Relaxed structures from a DFT study of P substituting for Si at the (011) twin boundary in C54 TiSi2

They can include metastable forms and reference structures, such as a clean host or a free molecule. Learned potentials proposed many of the starting structures, and made any amorphous part.

A slab (PSi127Ti64), relaxed in r2SCAN with the first 40 atoms held:
192
Lattice="9.5577 5.9227 0 -9.5577 5.9227 0 0 0 36.36" pbc="T T F"
Si 0.636 0.672 14.702
Si -5.349 3.63 14.705
Si -0.57 3.63 14.705
Si 4.209 3.63 14.705
Si -4.143 6.595 14.702
Si 0.636 6.595 14.702
Si 5.415 6.595 14.702
Si -0.57 9.553 14.705
Si -2.964 2.669 15.547
Si 1.815 2.669 15.547
Si -6.527 5.633 15.548
Si -1.748 5.633 15.548
Si 3.031 5.633 15.548
Si 7.81 5.633 15.548
Si -2.964 8.592 15.547
Si 1.815 8.592 15.547
Ti -0.604 1.732 16.701
Ti -4.108 4.691 16.7
Ti 0.671 4.692 16.7
Ti 5.45 4.691 16.7
Ti -5.383 7.656 16.701
Ti -0.604 7.655 16.701
Ti 4.175 7.655 16.701
Ti 0.671 10.614 16.7
Si -2.963 2.673 17.856
Si 1.816 2.673 17.856
Si -6.526 5.635 17.856
Si -1.747 5.635 17.856
Si 3.032 5.635 17.856
Si 7.811 5.635 17.856
Si -2.963 8.596 17.856
Si 1.816 8.596 17.856
Si 0.637 0.671 18.694
Si -5.348 3.632 18.695
Si -0.569 3.632 18.695
Si 4.21 3.632 18.695
Si -4.142 6.594 18.694
Si 0.637 6.594 18.694
Si 5.416 6.594 18.694
Si -0.569 9.555 18.695
Si -0.213 3.077 6.499
Si 4.565 3.078 6.499
Si -0.213 9 6.499
Si 4.565 9.001 6.499
Si -5.43 5.34 6.906
Si -0.651 5.34 6.906
Si 4.128 5.34 6.906
Si -0.651 11.262 6.906
Ti -2.951 4.286 7.747
Ti 1.828 4.286 7.747
Ti 6.607 4.286 7.747
Ti 1.828 10.209 7.747
Ti -1.768 1.413 7.801
Ti -6.547 7.336 7.801
Ti -1.768 7.336 7.801
Ti 3.011 7.336 7.801
Si -8.89 6.335 8.734
Si -4.111 6.335 8.734
Si 0.668 6.335 8.734
Si 5.447 6.335 8.734
Si -5.333 3.397 8.818
Si -0.554 3.397 8.818
Si 4.225 3.397 8.818
Si -0.554 9.319 8.818
Si -2.967 2.441 9.727
Si 1.812 2.441 9.727
Si -6.502 5.354 9.726
Si -1.723 5.354 9.726
Si 3.056 5.354 9.726
Si 7.834 5.354 9.726
Si -2.967 8.363 9.727
Si 1.812 8.363 9.727
Ti -0.564 1.477 10.704
Ti -4.131 4.471 10.728
Ti 0.647 4.471 10.728
Ti 5.426 4.471 10.728
Ti -5.343 7.4 10.704
Ti -0.564 7.4 10.704
Ti 4.215 7.4 10.704
Ti 0.647 10.394 10.728
Si -1.753 3.527 11.686
Si 3.026 3.527 11.686
Si -7.726 6.507 11.669
Si -2.948 6.507 11.669
Si 1.831 6.507 11.669
Si 6.61 6.507 11.669
Si -1.753 9.45 11.686
Si 3.026 9.45 11.686
Si 0.621 2.517 12.719
Si -5.333 5.48 12.723
Si -0.554 5.48 12.723
Si 4.224 5.48 12.723
Si -4.157 8.44 12.719
Si 0.621 8.44 12.719
Si 5.4 8.44 12.719
Si -0.554 11.403 12.723
Ti -1.749 1.593 13.671
Ti -2.965 4.553 13.672
Ti 1.814 4.553 13.672
Ti 6.593 4.553 13.672
Ti -6.528 7.516 13.67
Ti -1.749 7.516 13.67
Ti 3.03 7.516 13.671
Ti 1.814 10.476 13.672
Ti -1.744 1.595 19.73
Ti -2.966 4.557 19.728
Ti 1.812 4.556 19.726
Ti 6.592 4.558 19.729
Ti -6.523 7.518 19.729
Ti -1.744 7.517 19.729
Ti 3.035 7.519 19.729
Ti 1.812 10.479 19.727
Si 0.623 2.53 20.685
Si -5.335 5.488 20.681
Si -0.556 5.487 20.681
Si 4.224 5.489 20.681
Si -4.154 8.451 20.681
Si 0.623 8.452 20.684
Si 5.403 8.451 20.683
Si -0.555 11.409 20.682
Si -1.757 3.542 21.727
Si 3.022 3.542 21.723
Si -7.739 6.495 21.72
Si -2.957 6.499 21.723
Si 1.819 6.497 21.718
Si 6.601 6.499 21.724
Si -1.754 9.462 21.726
Si 3.023 9.462 21.722
Ti -0.562 1.495 22.68
Ti -4.153 4.462 22.68
Ti 0.624 4.46 22.681
Ti 5.409 4.459 22.679
Ti -5.342 7.423 22.675
Ti -0.562 7.416 22.676
Ti 4.217 7.42 22.677
Ti 0.624 10.38 22.683
Si -2.953 2.426 23.639
Si 1.824 2.42 23.629
Si -6.542 5.384 23.636
Si -1.762 5.382 23.645
Si 3.018 5.384 23.636
Si 7.801 5.377 23.641
Si -2.946 8.338 23.638
Si 1.827 8.345 23.634
Si 0.634 0.453 24.669
Si -5.334 3.433 24.675
Si -0.559 3.432 24.682
Si 4.216 3.443 24.671
Si -4.161 6.389 24.657
Si 0.644 6.379 24.657
Si 5.413 6.376 24.666
Si -0.563 9.35 24.69
Ti -1.738 1.401 25.63
Ti 1.824 4.334 25.648
Ti -6.524 7.343 25.633
Ti 3.037 7.334 25.63
Ti 6.603 4.338 25.655
Ti -2.955 4.376 25.68
Ti -1.759 7.316 25.681
Ti 1.819 10.254 25.653
Si 0.665 2.291 26.634
Si -5.417 5.283 26.59
Si -0.519 5.275 26.605
Si 4.202 5.303 26.625
Si -4.141 8.242 26.625
Si 0.666 8.218 26.637
Si 5.453 8.224 26.619
Si -0.571 11.22 26.645
Si -7.732 6.256 27.542
P -2.97 6.287 27.536
Si 1.838 6.252 27.545
Si 6.614 6.262 27.538
Si -1.704 3.262 27.609
Si 3.048 3.276 27.638
Si 3.054 9.199 27.637
Si -1.737 9.248 27.661
Ti -4.129 4.329 28.486
Ti -0.575 1.227 28.613
Ti 0.628 4.263 28.571
Ti 5.372 4.297 28.578
Ti -5.31 7.133 28.584
Ti -0.623 7.152 28.553
Ti 4.234 7.157 28.603
Ti 0.64 10.173 28.567
Si -3.047 2.329 29.436
Si 1.743 8.133 29.436
Si 1.744 2.258 29.457
Si -3.04 8.297 29.53
Si -7.332 5.918 29.849
Si 2.287 5.861 29.837
Si -2.624 6.003 29.81
Si 6.905 5.995 29.869
